Li2AgAuZrS4 (I222)

This crystal was derived from Li2Ag2TiS4 (I-42m; itself a constructed crystal) by replacing 50% of the Ag by Au in an ordered pattern, then replacing Ti by Zr.

Structure relaxed by r2SCAN in our DFT code. Also run on that structure: the hybrid HSE06 (our DFT code). Relaxed separately: PBEsol (our DFT code) and the machine-learned potential PET-OMAD-S+D3(BJ).

Computing times, on virtual CPUs of a shared AMD EPYC server
Method | k-points | One run
r2SCAN (our DFT code) | 6×6×6 | 97 s on 1 CPU
PBEsol (our DFT code) | 6×6×6 | 57 s on 1 CPU
mBJ (VASP) | 6×6×6 | not given
TM (VASP) | 6×6×6 | not given
B1WC (VASP) | 4×4×4 | not given
HSE06 (our DFT code) | 4×4×4 | 69 s on 2 CPUs
PET-OMAD-S+D3(BJ) | n/a | 1.1 s on 1 CPU
One run is the wall time to compute the 9-atom cell from scratch, at fixed geometry with those k-points, plus any analysis of its bands, orbitals and charges, which differs between methods.

The formation energy's elemental references include the S8 molecule.

The crystal is orthorhombic (I222). Its primitive cell in POSCAR format:
Li2AgAuZrS4
1.0
-2.9671 3.0338 5.5348
2.9671 -3.0338 5.5348
2.9671 3.0338 -5.5348
Li S Zr Au Ag
2 4 1 1 1
Direct
0.2883 0.2883 0
0.7117 0.7117 0
0.9059 0.3614 0.0038
0.6423 0.6386 0.5445
0.3577 0.9022 0.9962
0.0941 0.0978 0.4555
0 0 0
0 0.5 0.5
0.5 0 0.5

Li has 4 S at 2.47 to 2.60 Å.

At 0 K, r2SCAN finds a vibration that is very soft or unstable.

Property | Method and value
Band gap (eV) | r2SCAN gives 1.76, HSE06 gives 2.38, PBEsol gives 1.41
Formation energy (eV/atom) | r2SCAN gives −1.075, PBEsol gives −0.944, PET-OMAD-S+D3(BJ) gives −0.966
Volume per atom (Å³) | r2SCAN gives 22.14, PBEsol gives 21.38, PET-OMAD-S+D3(BJ) gives 19.60
Bulk modulus (GPa) | PBEsol gives 35
Harmonic-mean electron mass (m_e) | r2SCAN gives 0.402, PBEsol gives 0.361
Harmonic-mean hole mass (m_e) | r2SCAN gives 0.80, PBEsol gives 0.74

In r2SCAN the gap is indirect. mBJ in the program VASP disagrees on the harmonic-mean electron mass, giving 0.613 m_e.